Relaxed surfaces of Ti5Sn5Ir3Pt2Li3 (I-4m2)

Miller indices refer to the conventional cell with roughly a = 4.4 Å, c = 31.1 Å. A slab's termination, or an adsorbate's site, needn't be the most stable one. Unless it was free, the lattice is the bulk crystal's, which may come from another functional.

A (110) slab (24 Ir, 24 Li, 16 Pt, 40 Sn and 40 Ti atoms), relaxed in r2SCAN+rVV10:
144
Lattice="6.2052 0 0 0 31.3125 0 0 0 27.1104" pbc="T T F"
Li 1.654 1.801 6.54
Li 1.449 13.855 6.54
Li 1.551 7.828 6.633
Pt 1.5 4.56 7.401
Pt 1.603 11.096 7.401
Ir 4.654 7.828 7.56
Ir 4.353 1.432 7.68
Ir 4.955 14.224 7.68
Sn 6.122 3.016 8.74
Sn 2.997 6.209 8.712
Sn 0.105 9.447 8.712
Sn 3.186 12.64 8.74
Sn 0.326 15.997 8.711
Sn 2.776 30.972 8.711
Ti 2.968 3.025 8.836
Ti 6.171 6.243 8.776
Ti 3.136 9.413 8.776
Ti 0.134 12.632 8.836
Ti 3.361 15.787 8.914
Sn 3.189 18.935 8.855
Sn 0.023 22.062 8.913
Sn 3.079 24.907 8.913
Sn 6.119 28.034 8.855
Ti 5.947 31.182 8.914
Ti 5.993 19.113 9.148
Ti 3.314 27.856 9.148
Ti 3.424 21.866 9.212
Ti 5.884 25.103 9.212
Pt 4.592 4.652 10.291
Li 4.654 7.828 10.301
Pt 4.716 11.004 10.291
Ir 1.399 1.431 10.42
Li 4.445 1.403 10.38
Ir 1.551 7.828 10.353
Ir 1.703 14.226 10.42
Li 4.863 14.253 10.38
Ir 4.799 17.344 10.525
Li 1.67 17.374 10.499
Li 1.432 29.594 10.499
Ir 4.509 29.625 10.525
Pt 1.592 20.433 10.557
Li 1.551 23.484 10.635
Pt 1.51 26.536 10.557
Ir 4.654 23.484 10.765
Ti 6.127 3.121 11.834
Ti 3.058 6.198 11.802
Sn 6.16 6.198 11.83
Ti 0.045 9.459 11.802
Sn 3.148 9.458 11.83
Ti 3.181 12.535 11.834
Sn 3.019 3.121 11.866
Sn 0.083 12.535 11.866
Ti 0.137 15.725 11.991
Sn 3.238 15.722 12.014
Ti 2.966 31.243 11.991
Sn 6.07 31.247 12.014
Ti 3.209 18.873 12.091
Ti 6.099 28.096 12.091
Sn 0.125 18.876 12.167
Ti 0.008 21.897 12.179
Ti 3.094 25.072 12.179
Sn 2.978 28.093 12.167
Sn 3.084 21.871 12.25
Sn 0.019 25.097 12.25
Li 1.551 7.828 13.339
Pt 1.491 4.677 13.396
Ir 4.654 7.828 13.369
Pt 1.611 10.979 13.396
Li 1.441 1.565 13.473
Ir 4.525 1.575 13.501
Li 1.662 14.091 13.473
Ir 4.782 14.081 13.501
Ir 1.68 17.232 13.609
Li 4.764 17.222 13.638
Ir 1.423 29.737 13.609
Li 4.544 29.747 13.638
Pt 4.714 20.333 13.715
Ir 1.551 23.484 13.741
Pt 4.594 26.636 13.715
Li 4.654 23.484 13.772
Sn 6.08 3.22 14.943
Sn 3.122 6.215 14.86
Ti 6.197 6.24 14.932
Ti 3.111 9.416 14.932
Sn 6.186 9.441 14.86
Sn 3.228 12.436 14.943
Ti 2.996 3.216 15.02
Ti 0.107 12.44 15.02
Sn 2.967 0.066 15.096
Ti 6.069 0.069 15.12
Sn 0.136 15.591 15.096
Ti 3.239 15.587 15.12
Sn 3.186 18.777 15.244
Sn 6.122 28.192 15.244
Ti 0.078 18.777 15.276
Sn 0.045 21.855 15.281
Ti 3.147 21.854 15.309
Sn 3.058 25.114 15.281
Ti 6.161 25.115 15.309
Ti 3.025 28.191 15.276
Ir 1.551 7.828 16.345
Li 4.654 7.828 16.475
Ir 1.406 1.688 16.586
Li 4.535 1.718 16.611
Pt 4.613 4.777 16.553
Pt 4.695 10.879 16.553
Li 4.773 13.938 16.611
Ir 1.696 13.968 16.586
Li 1.76 17.059 16.73
Ir 4.806 17.087 16.69
Li 1.342 29.91 16.73
Ir 4.502 29.882 16.69
Pt 1.614 20.308 16.819
Li 1.551 23.484 16.81
Ir 4.654 23.484 16.757
Pt 1.489 26.661 16.819
Ti 2.781 6.21 17.899
Ti 0.322 9.447 17.899
Ti 0.212 3.457 17.962
Ti 2.891 12.199 17.962
Ti 2.845 0.131 18.197
Sn 6.182 6.406 18.197
Sn 3.126 9.25 18.197
Ti 0.258 15.526 18.197
Sn 3.016 3.279 18.256
Sn 0.087 12.378 18.256
Ti 3.237 18.681 18.274
Ti 0.034 21.899 18.334
Ti 3.069 25.069 18.334
Ti 6.071 28.288 18.274
Sn 5.879 0.341 18.399
Sn 3.429 15.315 18.399
Sn 0.083 18.673 18.371
Sn 3.208 21.865 18.398
Sn 6.1 25.103 18.398
Sn 3.019 28.296 18.371
Ir 1.852 17.089 19.43
Ir 1.25 29.88 19.43
Ir 1.551 23.484 19.55
Pt 4.705 20.216 19.709
Pt 4.603 26.753 19.709
Li 4.654 23.484 20.477
Li 4.551 17.458 20.57
Li 4.757 29.511 20.57

A (114) slab (24 Ir, 24 Li, 16 Pt, 40 Sn and 40 Ti atoms), relaxed in r2SCAN+rVV10:
144
Lattice="6.2052 0 0 0 33.6822 0 0 0 26.2373" pbc="T T F"
Li 2.085 31.138 6.88
Sn 3.019 0.016 7.308
Li 2.066 7.446 7.462
Li 4.842 15.686 7.599
Li 5.069 24.379 7.591
Ti 0.139 33.619 7.598
Pt 1.318 4.838 7.858
Sn 3.078 9.989 7.87
Pt 4.472 21.702 7.869
Sn 6.183 26.887 7.892
Li 1.441 17.294 8.03
Ti 6.071 9.907 8.166
Sn 5.916 2.804 8.281
Sn 2.895 19.618 8.314
Ti 2.931 26.922 8.251
Ir 4.705 31.798 8.359
Ir 1.455 14.639 8.455
Ti 2.786 2.934 8.666
Ti 6.032 19.865 8.706
Sn 5.936 12.734 8.881
Ir 4.685 7.966 8.993
Ir 1.623 24.895 9.012
Sn 3.064 29.696 8.98
Ti 3.073 12.807 9.081
Ti 0.093 29.617 9.112
Ir 4.773 17.813 9.385
Li 4.555 0.83 9.455
Ir 1.479 0.936 9.457
Sn 3.078 5.896 9.561
Sn 0.044 22.802 9.566
Ti 0.005 5.859 9.681
Ti 3.168 22.716 9.701
Pt 1.466 10.84 9.94
Pt 4.646 27.724 10.019
Sn 3.165 15.765 10.099
Ti 0.063 15.694 10.178
Ti 3.074 32.489 10.195
Sn 0.05 32.504 10.319
Pt 4.565 3.805 10.471
Pt 1.539 20.72 10.495
Ti 3.085 8.775 10.725
Ti 0.046 25.649 10.782
Sn 0.103 8.749 10.895
Sn 3.263 25.623 10.928
Li 1.511 13.661 11.046
Ir 4.609 13.658 11.098
Li 4.657 30.474 11.126
Ti 3.133 18.663 11.24
Ir 1.564 30.482 11.163
Ti 6.162 1.824 11.419
Sn 0.138 18.615 11.371
Sn 3.095 1.802 11.475
Ir 1.531 6.658 11.71
Li 4.599 6.745 11.704
Ir 4.688 23.524 11.717
Li 1.571 23.574 11.719
Sn 3.064 11.598 11.94
Ti 6.152 11.63 11.91
Sn 0.032 28.426 12.037
Ti 3.115 28.475 12.006
Ir 1.6 16.554 12.204
Li 4.664 16.593 12.179
Li 1.557 33.416 12.288
Ir 4.638 33.442 12.263
Sn 6.143 4.621 12.512
Ti 3.055 4.667 12.495
Ti 0.013 21.51 12.478
Sn 3.125 21.454 12.519
Pt 4.621 9.603 12.799
Pt 1.622 26.47 12.896
Sn 0.016 14.553 13.078
Ti 3.112 14.569 13.064
Ti 0.009 31.382 13.173
Sn 3.119 31.398 13.159
Pt 4.725 19.481 13.341
Pt 1.519 2.665 13.438
Sn 3.04 7.647 13.725
Ti 6.158 7.602 13.742
Sn 0.022 24.497 13.718
Ti 3.116 24.441 13.76
Li 4.66 12.535 13.95
Ir 1.536 12.509 13.974
Ir 4.703 29.397 14.033
Li 1.562 29.357 14.058
Ti 0.012 17.475 14.232
Sn 3.135 17.525 14.201
Ti 3.05 0.639 14.327
Sn 6.167 0.671 14.297
Li 1.496 5.523 14.533
Ir 4.634 5.611 14.527
Ir 1.586 22.426 14.52
Li 4.674 22.376 14.519
Ti 3.059 10.444 14.818
Sn 6.197 10.466 14.762
Sn 3.241 27.336 14.866
Ti 0.03 27.288 14.997
Li 1.555 15.477 15.111
Ir 4.667 15.469 15.075
Ir 1.506 32.293 15.139
Li 4.614 32.29 15.191
Sn 3.205 3.519 15.342
Sn 0.161 20.328 15.309
Ti 6.188 3.493 15.512
Ti 3.149 20.301 15.455
Pt 4.641 25.23 15.743
Pt 1.462 8.464 15.767
Sn 3.153 13.446 15.919
Ti 6.177 13.462 16.042
Sn 0.063 30.185 16.138
Ti 3.165 30.257 16.06
Pt 1.543 18.226 16.218
Pt 4.568 1.428 16.297
Ti 0.065 23.235 16.536
Ti 3.108 6.41 16.556
Sn 6.18 6.373 16.676
Sn 3.147 23.149 16.671
Ir 4.582 11.333 16.78
Li 1.452 11.438 16.782
Ir 1.67 28.138 16.853
Ti 3.196 16.333 17.125
Ir 1.583 4.302 17.244
Ir 4.726 21.055 17.225
Ti 6.176 33.144 17.156
Sn 6.167 16.254 17.257
Sn 2.833 33.216 17.356
Ti 2.929 26.086 17.531
Ti 5.889 9.335 17.572
Ir 4.558 31.312 17.782
Ir 1.602 14.153 17.879
Sn 5.998 26.332 17.923
Sn 2.813 9.465 17.956
Ti 6.034 19.029 17.987
Ti 2.969 2.361 18.071
Li 4.543 28.656 18.207
Sn 3.08 19.064 18.345
Sn 6.181 2.28 18.367
Pt 4.42 7.431 18.38
Pt 1.37 24.249 18.368
Ti 3.241 12.331 18.639
Li 1.967 21.571 18.646
Li 1.74 30.265 18.638
Li 5.168 4.822 18.776
Sn 6.122 12.252 18.929
Li 5.187 14.812 19.357

A (114) slab (24 Ir, 24 Li, 16 Pt, 40 Sn and 40 Ti atoms), relaxed in r2SCAN+rVV10:
144
Lattice="6.2052 0 0 0 33.6822 0 0 0 26.2373" pbc="T T F"
Li 5.006 29.741 6.634
Li 2.16 7.348 7.422
Sn 2.887 32.975 7.354
Li 4.884 15.683 7.526
Li 5.231 24.4 7.505
Ti 0.183 33.449 7.611
Sn 3.133 9.918 7.839
Pt 1.331 4.76 7.893
Pt 4.489 21.763 7.863
Sn 6.152 26.973 7.885
Li 1.514 17.304 7.985
Ti 6.134 9.847 8.129
Sn 5.942 2.684 8.26
Sn 2.929 19.66 8.258
Ti 2.998 26.984 8.322
Ir 1.49 14.614 8.373
Ir 4.856 31.677 8.436
Ti 6.056 19.904 8.656
Ti 2.819 2.943 8.755
Sn 5.987 12.694 8.804
Ir 4.741 7.937 8.998
Ti 3.126 12.78 9.007
Ir 1.622 24.977 9.049
Sn 3.06 29.72 9.048
Ti 0.174 29.633 9.231
Li 4.497 0.731 9.325
Ir 4.811 17.836 9.317
Ir 1.607 0.833 9.414
Sn 3.129 5.87 9.564
Sn 0.068 22.843 9.556
Ti 0.055 5.839 9.699
Ti 3.195 22.793 9.693
Pt 1.52 10.815 9.886
Sn 3.221 15.754 9.993
Ti 0.116 15.692 10.086
Pt 4.688 27.749 10.108
Pt 1.573 20.758 10.448
Sn 0.113 32.504 10.408
Ti 3.126 32.478 10.352
Pt 4.628 3.772 10.49
Ti 3.137 8.754 10.718
Ti 0.079 25.691 10.815
Sn 0.155 8.741 10.891
Li 1.569 13.643 10.947
Ir 4.655 13.64 11.007
Sn 3.287 25.65 10.975
Ti 3.182 18.677 11.165
Li 4.71 30.473 11.204
Sn 0.187 18.629 11.297
Ir 1.635 30.492 11.302
Ti 0.016 1.79 11.404
Sn 3.154 1.762 11.48
Ir 1.586 6.651 11.718
Li 4.654 6.73 11.712
Ir 4.723 23.545 11.724
Li 1.594 23.603 11.732
Ti 0.006 11.621 11.853
Sn 3.12 11.581 11.88
Ir 1.656 16.56 12.096
Li 4.712 16.593 12.083
Sn 0.082 28.436 12.129
Ti 3.17 28.483 12.106
Ir 4.695 33.438 12.335
Ti 0.052 21.52 12.448
Li 1.598 33.408 12.391
Sn 6.204 4.605 12.518
Ti 3.111 4.653 12.495
Sn 3.155 21.462 12.488
Pt 4.681 9.619 12.798
Sn 0.085 14.549 12.963
Ti 3.168 14.57 12.964
Pt 1.664 26.466 12.965
Pt 4.766 19.484 13.272
Ti 0.065 31.381 13.273
Sn 3.188 31.401 13.275
Pt 1.578 2.649 13.439
Ti 0.008 7.616 13.742
Sn 3.102 7.663 13.719
Sn 0.052 24.489 13.749
Li 4.701 12.543 13.846
Ti 3.154 24.431 13.789
Ir 1.592 12.513 13.903
Ti 0.067 17.468 14.131
Sn 3.184 17.515 14.108
Ir 4.759 29.391 14.141
Li 1.609 29.357 14.155
Ti 3.109 0.647 14.384
Sn 0.018 0.687 14.357
Li 1.551 5.538 14.525
Ir 4.689 5.617 14.519
Li 4.697 22.348 14.505
Ir 1.62 22.406 14.513
Sn 0.051 10.506 14.757
Ti 3.118 10.478 14.833
Ir 4.738 15.458 14.935
Sn 3.289 27.321 14.94
Li 1.607 15.478 15.033
Ti 0.079 27.274 15.073
Ir 1.553 32.311 15.23
Sn 3.257 3.527 15.346
Sn 0.184 20.301 15.263
Li 4.671 32.307 15.291
Ti 3.181 20.259 15.422
Ti 0.034 3.515 15.519
Pt 1.525 8.496 15.747
Sn 3.215 13.447 15.829
Pt 4.675 25.193 15.789
Ti 0.024 13.473 15.886
Pt 1.585 18.201 16.129
Sn 0.119 30.196 16.244
Ti 3.219 30.259 16.151
Pt 4.623 1.453 16.351
Ti 3.157 6.429 16.539
Ti 0.092 23.157 16.544
Sn 0.026 6.398 16.673
Sn 3.17 23.107 16.681
Ir 4.71 11.435 16.823
Li 1.394 11.538 16.912
Ir 1.708 28.115 16.92
Ti 3.277 16.317 17.007
Ir 1.639 4.332 17.239
Sn 6.163 16.231 17.189
Ir 4.724 20.974 17.189
Ti 0.023 33.171 17.231
Sn 2.884 33.257 17.434
Ti 5.922 9.325 17.482
Ti 2.954 26.047 17.581
Ir 1.753 14.274 17.802
Ti 6.101 18.967 17.916
Ir 4.592 31.337 17.865
Sn 2.839 9.584 17.978
Sn 6.031 26.29 17.979
Ti 3.031 2.422 18.109
Pt 4.433 7.509 18.344
Li 4.616 28.646 18.252
Sn 0.031 2.35 18.398
Sn 3.05 18.978 18.352
Pt 1.387 24.188 18.375
Ti 3.286 12.501 18.626
Li 2.129 21.55 18.733
Li 1.782 30.267 18.712
Li 5.263 4.92 18.815
Sn 5.99 12.976 18.884
Li 1.903 16.21 19.603
